Relaxed structures: Pm-3m BaZrO3(110) on Pnma CaZrO3(001)

2 cells of BaZrO3(110) on 1 of CaZrO3(001), with [1-10] along [100]; the film is strained by −2.8% and −4.7% in the plane and +2.5% along its normal. The learned potential PET-MAD placed the film on the substrate, for up to three pairs of terminations. DFT then relaxed up to 6 Å on each side of the interface, with the rest of the substrate held and the rest of the film rigid, and the same atoms of each slab alone.

The interface (14 Ba, 14 Ca, 84 O and 28 Zr atoms), relaxed in r2SCAN+rVV10:
140
Lattice="5.7655 0 0 0 7.9986 0 0 0 53.76" pbc="T T F"
O 2.029 0.068 6.996
O 2.03 3.935 6.998
O 5.543 6.001 7.187
Ca 3.173 6.002 7.505
Ca 3.115 2.001 7.719
O 5.495 2.001 7.785
Zr 0.277 4.067 7.824
Zr 0.278 7.933 7.824
O 4.092 4.366 8.927
O 4.093 7.634 8.927
O 1.03 4.343 9.63
O 1.03 7.654 9.629
O 2.599 2 9.951
Ca 5.446 5.999 10.541
Zr 2.924 0.001 10.558
Zr 2.924 3.998 10.559
Ca 0.325 2 10.716
O 3.122 5.999 11.171
O 4.588 0.486 11.713
O 4.587 3.514 11.714
O 1.732 0.454 12.278
O 1.732 3.545 12.278
O 0.239 5.999 12.777
Ca 3.185 2 13.299
Zr 0 0 13.374
Zr 0 3.999 13.374
Ca 2.581 5.999 13.449
O 5.527 2 13.972
O 4.034 4.454 14.471
O 4.034 7.544 14.471
O 1.151 4.454 15.064
O 1.151 7.544 15.064
O 2.644 2 15.563
Ca 5.464 5.999 16.085
Zr 2.883 0 16.16
Ca 0.302 2 16.235
Zr 2.883 3.999 16.16
O 3.122 5.999 16.758
O 4.615 0.454 17.257
O 4.615 3.545 17.257
O 1.732 0.454 17.85
O 1.732 3.545 17.85
O 0.239 5.999 18.349
Zr 0 0 18.946
Ca 3.185 2 18.871
Zr 0 3.999 18.946
Ca 2.581 5.999 19.021
O 5.527 2 19.544
O 4.034 4.454 20.043
O 4.034 7.544 20.043
O 1.153 4.467 20.632
O 1.153 7.53 20.632
O 2.648 2 21.119
Ca 5.451 5.997 21.648
Zr 2.877 4 21.728
Zr 2.877 7.995 21.728
Ca 0.301 1.998 21.806
O 3.113 5.999 22.371
O 4.636 0.403 22.79
O 4.641 3.599 22.787
O 1.746 0.493 23.403
O 1.752 3.51 23.407
O 0.265 5.999 23.925
Ca 3.131 1.996 24.543
Zr 0.014 3.999 24.468
Zr 0.015 7.996 24.468
Ca 2.66 5.993 24.668
O 5.503 2 24.951
O 4.131 4.377 25.754
O 4.13 7.62 25.753
O 1.289 4.312 26.099
O 1.288 7.686 26.099
O 2.917 1.999 26.95
Zr 2.861 4.013 27.404
Zr 2.862 7.982 27.403
Ba 0.02 1.999 27.51
Ba 5.694 5.998 27.56
O 2.891 5.998 27.818
O 4.335 0.171 28.919
O 4.335 3.827 28.919
O 1.47 0.177 28.992
O 1.47 3.819 28.992
O 5.738 5.998 30.365
Zr 5.761 0.025 30.477
Ba 2.883 1.998 30.546
Zr 5.761 3.973 30.478
Ba 2.87 5.998 30.499
O 5.733 1.998 30.675
O 1.43 3.998 32.004
O 4.313 3.998 32.004
O 1.43 7.997 32.004
O 4.313 7.997 32.004
O 2.871 1.998 33.524
Ba 5.754 1.998 33.524
Zr 2.871 3.998 33.524
O 2.871 5.997 33.524
Ba 5.754 5.997 33.524
Zr 2.871 7.997 33.524
O 1.43 3.998 35.044
O 4.313 3.998 35.044
O 1.43 7.997 35.044
O 4.313 7.997 35.044
Ba 2.871 1.998 36.564
O 5.754 1.998 36.564
Zr 5.754 3.998 36.564
Ba 2.871 5.997 36.564
O 5.754 5.997 36.564
Zr 5.754 7.997 36.564
O 1.43 3.998 38.084
O 4.313 3.998 38.084
O 1.43 7.997 38.084
O 4.313 7.997 38.084
O 2.871 1.998 39.604
Ba 5.754 1.998 39.604
Zr 2.871 3.998 39.604
O 2.871 5.997 39.604
Ba 5.754 5.997 39.604
Zr 2.871 7.997 39.604
O 1.43 3.998 41.124
O 4.313 3.998 41.124
O 1.43 7.997 41.124
O 4.313 7.997 41.124
Ba 2.853 2 42.6
Ba 2.853 5.999 42.6
Zr 5.707 0 42.662
O 0.067 2 42.675
Zr 5.707 3.999 42.662
O 0.067 5.999 42.675
O 1.55 3.997 44.068
O 1.55 7.996 44.068
O 4.335 0 44.205
O 4.335 4 44.205
Zr 2.652 0.001 45.722
Ba 5.697 2.002 45.684
Zr 2.652 4 45.722
Ba 5.697 6.001 45.684
O 3.124 2.001 45.993
O 3.124 6.001 45.993
O 1.051 0.001 46.781
O 1.051 4 46.781

The strained slab of Pm-3m BaZrO3(110) alone (14 Ba, 42 O and 14 Zr atoms), relaxed in r2SCAN+rVV10:
70
Lattice="5.7655 0 0 0 7.9986 0 0 0 33.6" pbc="T T F"
O 1.069 3.998 6.589
O 1.069 7.996 6.589
O 3.132 1.998 7.373
O 3.133 5.997 7.374
Zr 2.668 3.997 7.646
Zr 2.668 7.996 7.646
Ba 5.705 1.998 7.66
Ba 5.705 5.997 7.665
O 4.329 -0.001 9.161
O 4.329 3.996 9.162
O 1.546 3.997 9.296
O 1.546 7.996 9.296
O 0.056 1.997 10.706
Zr 5.711 3.997 10.703
O 0.054 5.997 10.704
Zr 5.711 7.996 10.703
Ba 2.856 1.997 10.757
Ba 2.856 5.996 10.757
O 1.429 3.997 12.242
O 4.311 3.997 12.242
O 1.429 7.996 12.242
O 4.311 7.996 12.242
O 2.87 1.997 13.762
Ba 5.753 1.997 13.762
Zr 2.87 3.997 13.762
O 2.87 5.996 13.762
Ba 5.753 5.996 13.762
Zr 2.87 7.996 13.762
O 1.429 3.997 15.282
O 4.311 3.997 15.282
O 1.429 7.996 15.282
O 4.311 7.996 15.282
Ba 2.87 1.997 16.802
O 5.753 1.997 16.802
Zr 5.753 3.997 16.802
Ba 2.87 5.996 16.802
O 5.753 5.996 16.802
Zr 5.753 7.996 16.802
O 1.429 3.997 18.322
O 4.311 3.997 18.322
O 1.429 7.996 18.322
O 4.311 7.996 18.322
O 2.87 1.997 19.842
Ba 5.753 1.997 19.842
Zr 2.87 3.997 19.842
O 2.87 5.996 19.842
Ba 5.753 5.996 19.842
Zr 2.87 7.996 19.842
O 1.429 3.997 21.361
O 4.311 3.997 21.361
O 1.429 7.996 21.361
O 4.311 7.996 21.361
Ba 2.852 1.998 22.838
Ba 2.852 5.998 22.838
O 0.065 1.999 22.913
Zr 5.706 3.998 22.899
O 0.065 5.998 22.913
Zr 5.706 7.997 22.899
O 1.549 3.995 24.306
O 1.549 7.995 24.306
O 4.333 3.998 24.442
O 4.333 7.998 24.442
Ba 5.695 2.001 25.922
Ba 5.695 6 25.922
Zr 2.651 0 25.959
Zr 2.651 3.999 25.959
O 3.122 2 26.23
O 3.122 5.999 26.23
O 1.05 -0.001 27.018
O 1.05 3.999 27.018
